Relaxed crystal structures

Ca2HgGe (Fm-3m), relaxed in r2SCAN:
{"group": "Fm-3m", "cell": {"a": 7.386}, "sites": [["Hg", "4a", 0, 0, 0], ["Ca", "8c", 0.25, 0.25, 0.25], ["Ge", "4b", 0.5, 0.5, 0.5]]}
